Relaxed structures from a DFT study of interstitial S inside the layer in free-standing monolayer WS2 (2H) under 4% biaxial tension

They can include metastable forms and reference structures, such as a clean host or a free molecule. Learned potentials proposed many of the starting structures, and made any amorphous part.

A slab (S73W36), relaxed in HSE06:
109
Lattice="19.7116 0 0 -9.8558 17.0708 0 0 0 19" pbc="T T F"
S -7.592 15.763 7.632
S -0.064 2.175 7.935
S -1.675 4.915 7.943
S 7.941 16.039 7.935
S 4.762 16.064 7.943
S 3.22 1.857 8.028
S 6.575 1.891 7.977
S 9.85 1.9 7.983
S 13.122 1.905 7.986
S 16.424 1.898 8.032
S 4.93 4.715 7.99
S 8.211 4.742 7.983
S 11.489 4.747 7.983
S 1.646 4.833 7.98
S 14.766 4.754 7.986
S -3.288 7.625 7.975
S 0.014 7.639 7.973
S 3.304 7.597 7.98
S 6.582 7.58 7.981
S 9.854 7.589 7.983
S 13.135 7.59 7.983
S -4.879 10.396 7.975
S -1.607 10.423 7.973
S 1.657 10.424 7.974
S 4.929 10.411 7.98
S 8.237 10.444 7.99
S 11.506 10.43 7.977
S -6.42 13.158 7.992
S -3.186 13.22 7.959
S 3.247 13.239 7.973
S 6.494 13.229 7.98
S 0.025 13.251 7.972
S 9.858 13.353 8.028
S -4.75 16.052 7.991
S -1.587 16.099 7.975
S 1.608 16.105 7.975
W 18.872 0.485 9.499
W 4.92 2.807 9.5
W 8.208 2.844 9.5
W 11.484 2.851 9.501
W 14.763 2.857 9.502
W 1.615 2.975 9.501
W -1.657 3.111 9.502
W 3.299 5.712 9.501
W 6.572 5.685 9.5
W 9.851 5.693 9.5
W 13.129 5.699 9.501
W -3.31 5.759 9.502
W -0.014 5.78 9.501
W -4.919 8.532 9.501
W 4.943 8.527 9.501
W 8.219 8.537 9.5
W 11.496 8.54 9.5
W -1.63 8.556 9.501
W 1.66 8.551 9.501
W -6.515 11.299 9.499
W -3.231 11.353 9.5
W 0.025 11.366 9.501
W 3.281 11.358 9.501
W 6.559 11.358 9.501
W 9.885 11.406 9.5
W -4.775 14.137 9.499
W -7.987 14.206 9.5
W -1.592 14.192 9.5
W 1.631 14.204 9.501
W 4.844 14.193 9.501
W 8.088 14.185 9.501
S -8.82 16.472 9.5
W -6.441 16.884 9.5
W 6.334 16.951 9.501
W -3.188 17.064 9.499
W 0.007 17.064 9.5
W 3.213 17.058 9.502
S 3.221 1.857 10.972
S 6.575 1.891 11.022
S 9.85 1.9 11.018
S 13.121 1.906 11.017
S 16.424 1.898 10.971
S 4.93 4.715 11.01
S 8.211 4.742 11.017
S 11.488 4.748 11.018
S 1.646 4.833 11.022
S 14.766 4.754 11.017
S -3.288 7.626 11.027
S 0.014 7.64 11.029
S 3.304 7.597 11.022
S 6.582 7.58 11.02
S 9.854 7.589 11.017
S 13.135 7.59 11.018
S -4.88 10.397 11.025
S -1.608 10.424 11.029
S 1.657 10.424 11.028
S 4.929 10.411 11.021
S 8.237 10.444 11.01
S 11.506 10.431 11.022
S -6.42 13.158 11.007
S -3.186 13.22 11.04
S 3.247 13.239 11.029
S 6.494 13.229 11.022
S 0.025 13.251 11.029
S 9.858 13.352 10.973
S -4.75 16.051 11.007
S -1.588 16.098 11.025
S 1.607 16.105 11.027
S -0.063 2.174 11.066
S -1.675 4.915 11.06
S 7.942 16.039 11.066
S 4.762 16.064 11.06
S -7.591 15.762 11.368

A slab (S73W36), relaxed in HSE06:
109
Lattice="19.7116 0 0 -9.8558 17.0708 0 0 0 19" pbc="T T F"
S 8.214 4.74 7.833
S 6.569 7.588 7.833
S 9.858 7.588 7.833
S 3.309 1.873 7.927
S 6.583 1.881 7.854
S 9.844 1.881 7.854
S 13.118 1.874 7.927
S 4.931 4.743 7.856
S 11.497 4.743 7.856
S 1.634 4.774 7.927
S 14.793 4.774 7.928
S -3.279 7.592 7.909
S -0.006 7.592 7.909
S 3.278 7.605 7.854
S 13.149 7.605 7.855
S -4.916 10.439 7.87
S -1.643 10.435 7.878
S 1.631 10.438 7.869
S 4.909 10.429 7.854
S 8.214 10.43 7.856
S 11.518 10.43 7.855
S -6.562 13.28 7.909
S -3.283 13.276 7.878
S -0.002 13.276 7.878
S 3.277 13.279 7.909
S 6.539 13.268 7.927
S 9.888 13.268 7.928
S -4.926 16.114 7.909
S -1.643 16.109 7.869
S 1.641 16.114 7.909
S -1.643 4.763 7.987
S -8.194 16.111 7.987
S 4.909 16.111 7.986
S 0.017 1.906 8.209
S 16.411 1.906 8.209
S 8.214 16.104 8.209
W 4.979 2.847 9.388
W 8.214 2.847 9.363
W 11.449 2.847 9.388
W 3.312 5.733 9.388
W 6.581 5.696 9.353
W 9.846 5.696 9.354
W 13.115 5.733 9.389
W 4.93 8.534 9.363
W 8.214 8.524 9.354
W 11.497 8.534 9.364
W -4.935 8.556 9.395
W -1.643 8.566 9.417
W 1.651 8.556 9.394
W 6.547 11.336 9.388
W 9.88 11.336 9.389
W -6.556 11.363 9.395
W -3.279 11.384 9.396
W -0.006 11.384 9.396
W 3.271 11.363 9.394
W -4.901 14.21 9.417
W -1.642 14.219 9.396
W 1.616 14.21 9.417
W -3.263 17.067 9.394
W -0.022 17.067 9.394
W 1.793 2.931 9.486
W 14.634 2.932 9.486
W -3.282 5.748 9.48
W -0.002 5.748 9.479
W 8.213 14.052 9.486
W -8.161 14.199 9.48
W 4.876 14.198 9.479
W -6.521 17.039 9.479
W 3.236 17.039 9.479
W -1.642 3.109 9.721
W -9.627 16.94 9.721
W 6.342 16.939 9.721
S 18.069 0.948 10.515
S 6.609 1.903 10.902
S 9.818 1.903 10.902
S 4.967 4.764 10.888
S 8.214 4.752 10.873
S 11.46 4.764 10.889
S 3.311 7.617 10.902
S 6.579 7.582 10.873
S 9.848 7.582 10.874
S 13.117 7.617 10.903
S -3.305 7.665 10.948
S 0.021 7.665 10.947
S -4.921 10.436 10.916
S 1.637 10.436 10.915
S 4.915 10.395 10.902
S 8.213 10.388 10.889
S 11.512 10.396 10.903
S -1.642 10.455 10.925
S -6.513 13.221 10.948
S 3.228 13.22 10.947
S -3.265 13.266 10.925
S -0.019 13.266 10.925
S -4.85 16.101 10.947
S -1.642 16.115 10.915
S 1.565 16.101 10.947
S 3.422 1.918 10.962
S 13.005 1.917 10.962
S 1.729 4.849 10.962
S 14.698 4.849 10.963
S 6.521 13.149 10.962
S 9.906 13.149 10.963
S -1.642 4.987 11.13
S -8 16 11.13
S 4.715 15.999 11.129
S 0.386 2.119 11.167
S 16.041 2.119 11.167
S 8.213 15.677 11.167

A slab (S73W36, charge -1, net moment 1 μB), relaxed in HSE06:
109
Lattice="19.7116 0 0 -9.8558 17.0708 0 0 0 19" pbc="T T F"
S 8.213 4.739 7.833
S 6.568 7.588 7.833
S 9.859 7.589 7.835
S 3.311 1.872 7.929
S 6.583 1.88 7.855
S 9.843 1.88 7.855
S 13.115 1.869 7.929
S 4.929 4.743 7.856
S 11.497 4.741 7.858
S 1.634 4.777 7.928
S 14.794 4.772 7.933
S -3.278 7.589 7.918
S -0.006 7.59 7.917
S 3.276 7.606 7.855
S 13.149 7.605 7.859
S -4.916 10.439 7.878
S -1.643 10.434 7.886
S 1.631 10.438 7.876
S 4.907 10.43 7.856
S 8.212 10.431 7.858
S 11.518 10.43 7.859
S -6.566 13.282 7.918
S -3.283 13.276 7.886
S -0.001 13.276 7.885
S 3.278 13.282 7.915
S 6.534 13.268 7.929
S 9.886 13.27 7.933
S -4.928 16.116 7.916
S -1.643 16.109 7.875
S 1.644 16.113 7.915
S -1.643 4.762 7.995
S -8.195 16.112 7.995
S 4.918 16.116 8
S 0.022 1.909 8.212
S 16.417 1.905 8.226
S 8.217 16.108 8.225
W 4.979 2.847 9.387
W 8.212 2.847 9.361
W 11.447 2.844 9.387
W 3.312 5.734 9.387
W 6.58 5.696 9.351
W 9.845 5.696 9.351
W 13.114 5.731 9.388
W 4.929 8.534 9.362
W 8.213 8.524 9.352
W 11.497 8.534 9.364
W -4.935 8.554 9.398
W -1.643 8.565 9.422
W 1.652 8.555 9.396
W 6.544 11.336 9.388
W 9.877 11.336 9.388
W -6.558 11.364 9.398
W -3.279 11.384 9.4
W -0.005 11.384 9.4
W 3.272 11.364 9.396
W -4.902 14.211 9.422
W -1.642 14.219 9.4
W 1.617 14.211 9.421
W -3.263 17.069 9.396
W -0.021 17.068 9.396
W 1.802 2.938 9.484
W 14.623 2.929 9.487
W -3.281 5.744 9.484
W 0.001 5.744 9.484
W 8.205 14.043 9.487
W -8.165 14.202 9.485
W 4.88 14.197 9.484
W -6.523 17.044 9.484
W 3.237 17.043 9.483
W -1.628 3.104 9.732
W 6.351 16.942 9.737
W -9.625 16.952 9.733
S 18.078 0.952 10.541
S 6.61 1.905 10.899
S 9.816 1.905 10.899
S 4.968 4.765 10.884
S 8.212 4.752 10.868
S 11.458 4.762 10.884
S 3.311 7.617 10.9
S 6.579 7.581 10.868
S 9.847 7.582 10.869
S 13.114 7.615 10.9
S -3.306 7.661 10.948
S 0.023 7.664 10.947
S -4.922 10.436 10.915
S 1.638 10.435 10.915
S 4.915 10.394 10.9
S 8.211 10.387 10.885
S 11.51 10.395 10.9
S -1.642 10.455 10.927
S -6.516 13.222 10.948
S 3.229 13.221 10.948
S -3.265 13.266 10.927
S -0.019 13.267 10.926
S -4.849 16.104 10.947
S -1.643 16.117 10.914
S 1.566 16.101 10.948
S 3.425 1.92 10.962
S 12.999 1.917 10.963
S 14.696 4.846 10.961
S 1.732 4.851 10.963
S 6.518 13.143 10.964
S 9.902 13.149 10.961
S -1.639 4.986 11.134
S -8 16.003 11.134
S 4.717 16 11.133
S 0.395 2.124 11.164
S 16.035 2.115 11.166
S 8.208 15.673 11.167

A slab (S73W36, charge -1, net moment 1 μB), relaxed in HSE06:
109
Lattice="19.7116 0 0 -9.8558 17.0708 0 0 0 19" pbc="T T F"
S -7.502 15.711 7.607
S -0.125 2.153 7.934
S 7.928 16.101 7.934
S 3.197 1.8 8.044
S 6.559 1.887 7.984
S 9.832 1.903 7.985
S 13.087 1.917 7.986
S 16.353 1.938 8.02
S 4.908 4.702 7.993
S 8.191 4.746 7.986
S 1.622 4.802 7.986
S 11.464 4.761 7.985
S 14.738 4.777 7.986
S -1.699 4.9 7.956
S -3.288 7.622 7.975
S 0.014 7.624 7.974
S 3.298 7.584 7.984
S 6.572 7.586 7.985
S 9.841 7.603 7.986
S 13.123 7.603 7.985
S -4.86 10.382 7.975
S -1.589 10.409 7.973
S 1.669 10.416 7.976
S 4.937 10.421 7.984
S 11.501 10.446 7.984
S 8.237 10.469 7.993
S -6.365 13.124 7.99
S -3.148 13.197 7.958
S 0.046 13.241 7.973
S 3.26 13.246 7.974
S 6.507 13.264 7.986
S 9.895 13.402 8.044
S -4.693 16.02 7.99
S -1.566 16.088 7.975
S 1.611 16.106 7.975
S 4.762 16.091 7.956
W 13.056 -0.001 9.502
W 18.97 0.427 9.498
W 4.896 2.794 9.501
W 8.191 2.846 9.502
W 1.541 2.935 9.502
W 11.458 2.863 9.502
W 14.717 2.883 9.502
W -1.716 3.076 9.502
W 3.282 5.693 9.502
W 6.552 5.683 9.502
W 9.829 5.705 9.502
W 13.105 5.715 9.502
W -3.328 5.763 9.502
W -0.03 5.766 9.502
W -4.916 8.528 9.502
W -1.624 8.545 9.502
W 1.659 8.54 9.502
W 4.936 8.53 9.502
W 8.21 8.554 9.502
W 11.486 8.553 9.502
W -6.49 11.283 9.502
W -3.207 11.335 9.502
W 0.04 11.356 9.502
W 3.289 11.363 9.502
W 6.566 11.381 9.502
W 9.884 11.433 9.501
W -4.726 14.108 9.502
W -7.913 14.185 9.501
W -1.565 14.18 9.502
W 1.643 14.204 9.502
W 4.846 14.212 9.502
W 8.084 14.268 9.502
S -8.738 16.424 9.496
W -6.386 16.83 9.501
W -3.161 17.049 9.502
W 6.334 17.017 9.502
W 0.012 17.063 9.502
S 3.197 1.799 10.958
S 6.559 1.887 11.019
S 9.832 1.904 11.019
S 13.087 1.918 11.018
S 16.353 1.938 10.984
S 4.908 4.701 11.01
S 8.191 4.746 11.017
S 1.622 4.802 11.018
S 11.464 4.761 11.019
S 14.738 4.777 11.018
S -1.699 4.899 11.048
S -3.288 7.622 11.03
S 0.014 7.624 11.03
S 3.299 7.584 11.02
S 6.572 7.585 11.018
S 9.84 7.603 11.017
S 13.123 7.603 11.019
S -4.861 10.382 11.029
S -1.589 10.409 11.031
S 1.669 10.416 11.028
S 4.937 10.421 11.02
S 11.501 10.446 11.019
S 8.238 10.469 11.01
S -6.366 13.125 11.013
S -3.148 13.197 11.046
S 0.046 13.241 11.031
S 3.26 13.246 11.03
S 6.508 13.264 11.018
S 9.896 13.402 10.958
S -4.694 16.02 11.013
S -1.566 16.088 11.029
S 1.611 16.106 11.03
S 4.763 16.091 11.048
S -0.125 2.15 11.067
S 7.93 16.102 11.067
S -7.506 15.713 11.393

A slab (S73W36, charge -2), relaxed in HSE06:
109
Lattice="19.7116 0 0 -9.8558 17.0708 0 0 0 19" pbc="T T F"
S -7.438 15.674 7.59
S -0.169 2.127 7.921
S 7.929 16.152 7.921
S 6.549 1.882 7.985
S 9.824 1.903 7.983
S 13.072 1.923 7.983
S 16.322 1.956 8.012
S 4.894 4.691 7.991
S 8.18 4.747 7.984
S 1.605 4.768 7.987
S 11.452 4.768 7.983
S 14.726 4.787 7.983
S -1.708 4.888 7.959
S -3.283 7.616 7.971
S 0.018 7.61 7.971
S 3.297 7.572 7.983
S 6.567 7.588 7.985
S 9.834 7.612 7.984
S 13.119 7.61 7.983
S -4.844 10.372 7.97
S -1.573 10.397 7.969
S 1.68 10.41 7.974
S 4.946 10.429 7.983
S 8.239 10.486 7.991
S 11.5 10.457 7.985
S -6.334 13.105 7.987
S -3.123 13.182 7.952
S 0.064 13.233 7.969
S 3.274 13.249 7.971
S 6.528 13.295 7.987
S -4.661 16.002 7.988
S -1.549 16.079 7.97
S 1.618 16.105 7.971
S 4.768 16.105 7.959
S 3.18 1.763 8.054
S 9.919 13.434 8.053
W 13.054 0.006 9.499
W 19.016 0.401 9.501
W 4.879 2.785 9.499
W 8.183 2.845 9.498
W 1.473 2.894 9.5
W 11.446 2.868 9.499
W 14.696 2.895 9.5
W -1.743 3.055 9.5
W 3.269 5.677 9.499
W 6.54 5.68 9.499
W 9.818 5.711 9.498
W 13.094 5.723 9.499
W -0.033 5.753 9.5
W 16.377 5.762 9.499
W -4.909 8.523 9.499
W -1.616 8.535 9.499
W 1.662 8.531 9.499
W 4.933 8.532 9.499
W 8.206 8.565 9.498
W 11.483 8.561 9.499
W -6.469 11.27 9.499
W -3.189 11.322 9.498
W 0.054 11.349 9.498
W 3.298 11.365 9.499
W 6.574 11.4 9.499
W 9.883 11.452 9.499
W -4.695 14.09 9.498
W -7.874 14.173 9.5
W -1.545 14.17 9.498
W 1.656 14.202 9.498
W 4.856 14.222 9.499
W 8.086 14.346 9.499
S -8.703 16.404 9.502
W -6.356 16.802 9.5
W -3.14 17.037 9.499
W 0.019 17.059 9.498
W 6.338 17.051 9.5
S 3.181 1.763 10.946
S 9.918 13.434 10.945
S 6.55 1.882 11.012
S 9.824 1.903 11.014
S 13.072 1.923 11.015
S 16.322 1.956 10.988
S 4.894 4.691 11.007
S 8.18 4.747 11.013
S 1.605 4.769 11.012
S 11.452 4.768 11.014
S 14.725 4.788 11.015
S -1.708 4.888 11.04
S -3.283 7.617 11.026
S 0.018 7.61 11.027
S 3.297 7.572 11.014
S 6.567 7.588 11.012
S 9.834 7.612 11.013
S 13.119 7.61 11.015
S -4.844 10.372 11.027
S -1.573 10.398 11.027
S 1.68 10.41 11.023
S 4.946 10.429 11.014
S 8.239 10.485 11.007
S 11.5 10.457 11.012
S -6.333 13.104 11.01
S -3.122 13.182 11.044
S 0.064 13.233 11.027
S 3.273 13.249 11.027
S 6.528 13.295 11.011
S -4.66 16.002 11.01
S -1.549 16.079 11.027
S 1.618 16.104 11.026
S 4.768 16.105 11.04
S -0.168 2.128 11.08
S 7.928 16.151 11.08
S -7.436 15.673 11.41

A slab (S73W36, charge +2), relaxed in rev-vdW-DF2:
109
Lattice="19.801 0 0 -9.9005 17.1482 0 0 0 19" pbc="T T F"
S -1.649 4.94 7.893
S -8.097 16.108 7.893
S 4.8 16.109 7.894
S 3.356 1.906 7.966
S 6.62 1.91 7.961
S 9.883 1.91 7.961
S 13.148 1.906 7.966
S 0.127 1.979 7.957
S 16.377 1.978 7.958
S 1.678 4.811 7.966
S 4.968 4.774 7.966
S 8.252 4.77 7.962
S 11.535 4.774 7.965
S 14.825 4.811 7.966
S 3.314 7.636 7.961
S 6.607 7.619 7.962
S 9.897 7.619 7.961
S 13.189 7.636 7.96
S -3.313 7.672 7.962
S 0.015 7.672 7.962
S -4.944 10.483 7.96
S -1.649 10.494 7.959
S 1.647 10.483 7.96
S 4.946 10.462 7.961
S 8.252 10.461 7.965
S 11.558 10.462 7.96
S -6.563 13.302 7.962
S -3.287 13.332 7.959
S -0.01 13.332 7.96
S 3.266 13.302 7.962
S 6.575 13.292 7.966
S 9.929 13.292 7.966
S 8.254 16.052 7.958
S -4.899 16.184 7.962
S -1.648 16.191 7.96
S 1.602 16.184 7.963
W 6.626 0.004 9.5
W 9.878 0.004 9.5
S 18.154 0.954 9.5
W 1.746 2.913 9.5
W 4.985 2.865 9.5
W 8.252 2.868 9.5
W 11.518 2.864 9.5
W 14.757 2.914 9.5
W -1.648 3.197 9.5
W 3.323 5.743 9.5
W 6.611 5.722 9.5
W 9.893 5.722 9.5
W 13.181 5.743 9.5
W -3.301 5.781 9.5
W 0.004 5.782 9.5
W -4.963 8.594 9.5
W -1.648 8.606 9.5
W 1.666 8.594 9.5
W 4.959 8.571 9.5
W 8.252 8.564 9.5
W 11.545 8.571 9.5
W -6.59 11.411 9.5
W -3.295 11.435 9.5
W -0.002 11.435 9.5
W 3.293 11.411 9.5
W 6.59 11.401 9.5
W 9.914 11.401 9.5
W 8.252 14.181 9.5
W -8.194 14.257 9.5
W -4.922 14.276 9.5
W -1.648 14.287 9.5
W 1.625 14.276 9.5
W 4.897 14.257 9.5
W -9.604 16.98 9.5
W 6.31 16.98 9.5
W -6.541 17.119 9.5
W 3.245 17.119 9.5
S 3.355 1.906 11.034
S 6.62 1.91 11.04
S 9.884 1.91 11.04
S 13.148 1.906 11.034
S 0.126 1.979 11.042
S 16.376 1.979 11.042
S 1.678 4.811 11.034
S 4.968 4.774 11.035
S 8.252 4.77 11.039
S 11.536 4.774 11.035
S 14.825 4.811 11.034
S 3.314 7.636 11.04
S 6.607 7.619 11.039
S 9.897 7.619 11.039
S 13.189 7.636 11.04
S -3.313 7.671 11.038
S 0.015 7.671 11.038
S -4.944 10.483 11.041
S -1.648 10.494 11.041
S 1.647 10.483 11.041
S 4.946 10.463 11.04
S 8.252 10.461 11.035
S 11.558 10.462 11.04
S -6.563 13.302 11.038
S -3.287 13.332 11.041
S -0.01 13.332 11.041
S 3.266 13.302 11.038
S 6.575 13.292 11.034
S 9.929 13.292 11.034
S 8.253 16.051 11.042
S -4.899 16.184 11.038
S -1.648 16.191 11.041
S 1.602 16.184 11.038
S -1.649 4.939 11.106
S -8.097 16.109 11.107
S 4.801 16.109 11.106

A slab (S73W36, charge +1, net moment 1 μB), relaxed in rev-vdW-DF2:
109
Lattice="19.801 0 0 -9.9005 17.1482 0 0 0 19" pbc="T T F"
S 3.331 1.894 7.916
S 6.613 1.901 7.861
S 9.888 1.901 7.861
S 13.17 1.894 7.916
S -1.65 4.848 7.908
S 1.656 4.796 7.916
S 4.957 4.767 7.868
S 8.25 4.766 7.852
S 11.544 4.767 7.868
S 14.845 4.796 7.916
S -3.304 7.645 7.889
S 0.003 7.645 7.889
S 3.303 7.635 7.861
S 6.602 7.62 7.852
S 9.898 7.62 7.851
S 13.198 7.635 7.861
S -4.943 10.484 7.863
S -1.65 10.487 7.866
S 1.643 10.484 7.863
S 4.94 10.47 7.861
S 8.25 10.471 7.868
S 11.561 10.47 7.861
S -6.582 13.323 7.889
S -3.294 13.334 7.867
S -0.006 13.334 7.867
S 3.282 13.323 7.89
S 6.575 13.316 7.916
S 9.926 13.316 7.916
S -8.177 16.153 7.908
S -4.928 16.187 7.89
S -1.65 16.187 7.863
S 1.628 16.187 7.89
S 4.877 16.154 7.909
S 0.054 1.936 8.084
S 16.447 1.936 8.085
S 8.251 16.134 8.084
W 6.625 -0.001 9.406
W 9.876 -0.001 9.406
W 4.994 2.862 9.411
W 8.25 2.864 9.393
W 11.507 2.862 9.411
W 6.61 5.721 9.39
W 9.891 5.721 9.39
W 3.325 5.752 9.411
W 13.175 5.752 9.411
W -4.962 8.595 9.406
W -1.65 8.606 9.417
W 1.662 8.595 9.406
W 4.955 8.571 9.393
W 8.25 8.563 9.389
W 11.546 8.571 9.393
W -6.588 11.411 9.406
W -3.296 11.435 9.403
W -0.005 11.435 9.403
W 3.288 11.411 9.406
W 6.582 11.392 9.411
W 9.919 11.392 9.411
W -4.923 14.274 9.418
W -1.65 14.285 9.403
W 1.623 14.274 9.418
W 1.773 2.929 9.48
W 14.728 2.929 9.48
W -3.3 5.781 9.461
W 0 5.781 9.461
W 8.25 14.148 9.48
W -8.195 14.258 9.461
W 4.894 14.258 9.461
W -6.544 17.116 9.461
W 3.244 17.116 9.461
W -1.649 3.165 9.605
W -9.635 16.995 9.606
W 6.336 16.995 9.606
S 18.151 0.953 10.094
S 6.632 1.909 10.941
S 9.868 1.909 10.941
S 4.98 4.78 10.936
S 8.25 4.771 10.926
S 11.521 4.78 10.936
S 3.319 7.647 10.941
S 6.607 7.618 10.926
S 9.894 7.618 10.926
S 13.182 7.648 10.941
S 4.937 10.45 10.941
S 8.25 10.445 10.935
S 11.564 10.45 10.941
S -4.943 10.484 10.943
S -1.65 10.5 10.947
S 1.643 10.484 10.943
S -3.282 13.327 10.947
S -0.018 13.327 10.947
S -1.65 16.187 10.944
S 3.41 1.91 10.981
S 13.091 1.91 10.981
S 1.709 4.856 10.981
S 14.792 4.856 10.981
S -3.318 7.694 10.962
S 0.018 7.694 10.962
S 6.549 13.24 10.981
S 9.951 13.24 10.981
S -6.546 13.285 10.962
S 3.246 13.285 10.963
S -4.878 16.175 10.962
S 1.578 16.175 10.963
S 0.308 2.084 11.148
S 16.192 2.084 11.149
S -1.65 4.996 11.103
S 8.251 15.839 11.148
S -8.049 16.079 11.104
S 4.749 16.079 11.104

A slab (S73W36), relaxed in rev-vdW-DF2:
109
Lattice="19.801 0 0 -9.9005 17.1482 0 0 0 19" pbc="T T F"
S 6.612 1.889 7.827
S 9.889 1.889 7.826
S 4.951 4.764 7.828
S 8.25 4.761 7.804
S 11.55 4.764 7.828
S 3.292 7.639 7.826
S 6.598 7.623 7.804
S 9.903 7.623 7.804
S 13.209 7.639 7.827
S -4.938 10.487 7.844
S 1.638 10.487 7.844
S 4.931 10.478 7.827
S 8.251 10.479 7.828
S 11.57 10.478 7.827
S -1.65 16.181 7.844
S 3.321 1.881 7.904
S 13.18 1.881 7.904
S 1.639 4.794 7.904
S 14.862 4.794 7.904
S -3.294 7.624 7.885
S -0.007 7.624 7.885
S -1.65 10.481 7.853
S -6.595 13.342 7.886
S -3.299 13.337 7.853
S -0.002 13.337 7.853
S 3.295 13.342 7.885
S 6.569 13.332 7.905
S 9.932 13.332 7.905
S -4.951 16.188 7.886
S 1.651 16.188 7.885
S -1.65 4.778 7.968
S -8.238 16.188 7.969
S 4.938 16.188 7.969
S 0.012 1.912 8.201
S 16.489 1.912 8.201
S 8.251 16.182 8.201
W 6.61 5.722 9.34
W 9.891 5.722 9.34
W 8.25 8.563 9.341
W 5.002 2.861 9.377
W 8.25 2.86 9.351
W 11.499 2.861 9.377
W 3.328 5.759 9.377
W 13.173 5.759 9.377
W -4.958 8.595 9.384
W -1.65 8.603 9.409
W 1.658 8.595 9.384
W 4.952 8.573 9.351
W 11.549 8.573 9.351
W -6.586 11.414 9.385
W -3.295 11.435 9.387
W -0.006 11.435 9.387
W 3.286 11.414 9.384
W 6.577 11.386 9.377
W 9.924 11.386 9.378
W -4.925 14.276 9.409
W -1.65 14.284 9.387
W 1.625 14.276 9.409
W -3.278 17.145 9.384
W -0.022 17.145 9.384
W 1.804 2.947 9.482
W 14.697 2.947 9.482
W -3.299 5.773 9.474
W -0.001 5.773 9.473
W 8.25 14.113 9.483
W -8.201 14.262 9.474
W 4.901 14.262 9.474
W -6.551 17.119 9.474
W 3.251 17.119 9.474
W -1.65 3.122 9.728
W -9.671 17.016 9.729
W 6.371 17.016 9.728
S 18.151 0.953 10.545
S 6.64 1.913 10.907
S 9.861 1.913 10.907
S 4.99 4.786 10.893
S 8.25 4.774 10.876
S 11.511 4.786 10.893
S 6.609 7.616 10.876
S 9.892 7.616 10.877
S 3.326 7.652 10.907
S 13.175 7.652 10.907
S 4.937 10.441 10.907
S 8.25 10.434 10.894
S 11.564 10.441 10.907
S -4.944 10.483 10.922
S -1.65 10.502 10.932
S 1.644 10.483 10.922
S -3.281 13.326 10.933
S -0.02 13.326 10.932
S -1.65 16.188 10.922
S 3.443 1.925 10.972
S 13.057 1.925 10.972
S 1.739 4.877 10.972
S 14.762 4.877 10.972
S -3.322 7.701 10.955
S 0.022 7.701 10.955
S 6.546 13.203 10.972
S 9.955 13.204 10.973
S -6.543 13.279 10.956
S 3.242 13.279 10.955
S -4.87 16.175 10.955
S 1.57 16.175 10.955
S -1.65 5.012 11.143
S -8.035 16.071 11.144
S 4.735 16.071 11.143
S 0.405 2.14 11.195
S 16.096 2.139 11.195
S 8.25 15.728 11.196

A slab (S73W36, charge -1, net moment 1 μB), relaxed in rev-vdW-DF2:
109
Lattice="19.801 0 0 -9.9005 17.1482 0 0 0 19" pbc="T T F"
S -7.535 15.782 7.58
S -0.125 2.159 7.91
S -1.706 4.923 7.933
S -3.166 13.26 7.94
S 4.784 16.164 7.933
S 7.967 16.176 7.91
S 3.212 1.807 8.026
S 6.59 1.895 7.966
S 9.878 1.911 7.966
S 13.149 1.925 7.967
S 16.432 1.945 8.002
S 4.929 4.723 7.975
S 1.63 4.819 7.968
S 8.229 4.767 7.968
S 11.518 4.782 7.967
S 14.808 4.798 7.967
S 3.313 7.618 7.965
S 6.602 7.62 7.967
S 9.886 7.638 7.968
S 13.184 7.638 7.966
S -3.302 7.657 7.956
S 0.015 7.657 7.955
S -4.881 10.43 7.955
S -1.597 10.457 7.954
S 1.676 10.464 7.957
S 4.959 10.47 7.965
S 8.275 10.518 7.975
S 11.554 10.494 7.966
S -6.401 13.185 7.972
S 0.046 13.302 7.954
S 3.276 13.307 7.955
S 6.541 13.327 7.968
S 9.941 13.463 8.026
S -4.719 16.099 7.973
S -1.573 16.16 7.955
S 1.618 16.179 7.956
W 13.117 -0.001 9.499
W 19.032 0.443 9.498
W 4.918 2.805 9.5
W 1.546 2.941 9.499
W 8.23 2.858 9.499
W 11.512 2.874 9.499
W 14.788 2.894 9.499
W -1.721 3.097 9.499
W 3.296 5.719 9.499
W 6.582 5.709 9.499
W 9.875 5.731 9.499
W 13.167 5.741 9.499
W -3.341 5.789 9.499
W -0.03 5.789 9.499
W -4.937 8.567 9.499
W -1.632 8.583 9.499
W 1.667 8.578 9.499
W 4.958 8.57 9.499
W 8.247 8.594 9.499
W 11.54 8.592 9.499
W -6.519 11.331 9.499
W -3.224 11.388 9.499
W 0.04 11.409 9.499
W 3.304 11.415 9.499
W 6.595 11.434 9.499
W 9.93 11.487 9.499
W -4.755 14.177 9.499
W -1.574 14.246 9.499
W -7.957 14.252 9.5
W 1.651 14.27 9.499
W 4.871 14.28 9.499
W 8.126 14.339 9.499
S -8.801 16.513 9.502
W -6.421 16.913 9.5
W -3.172 17.128 9.499
W 0.012 17.14 9.499
W 6.358 17.09 9.499
S 3.212 1.807 10.973
S 6.59 1.895 11.033
S 9.878 1.911 11.032
S 13.149 1.925 11.031
S 16.432 1.945 10.996
S 4.929 4.723 11.023
S 1.629 4.819 11.03
S 8.229 4.767 11.03
S 11.518 4.782 11.031
S 14.808 4.798 11.031
S 3.313 7.619 11.033
S 6.602 7.62 11.031
S 9.886 7.638 11.03
S 13.184 7.638 11.032
S -3.302 7.657 11.043
S 0.015 7.657 11.043
S -4.881 10.43 11.043
S -1.596 10.457 11.044
S 1.676 10.464 11.041
S 4.959 10.47 11.033
S 8.275 10.518 11.023
S 11.554 10.494 11.033
S -6.4 13.185 11.027
S 0.046 13.302 11.044
S 3.276 13.307 11.043
S 6.541 13.327 11.03
S 9.941 13.463 10.973
S -4.718 16.099 11.026
S -1.573 16.16 11.043
S 1.618 16.178 11.043
S -0.125 2.158 11.088
S -1.706 4.923 11.065
S -3.166 13.26 11.058
S 4.784 16.164 11.065
S 7.968 16.177 11.088
S -7.534 15.782 11.42
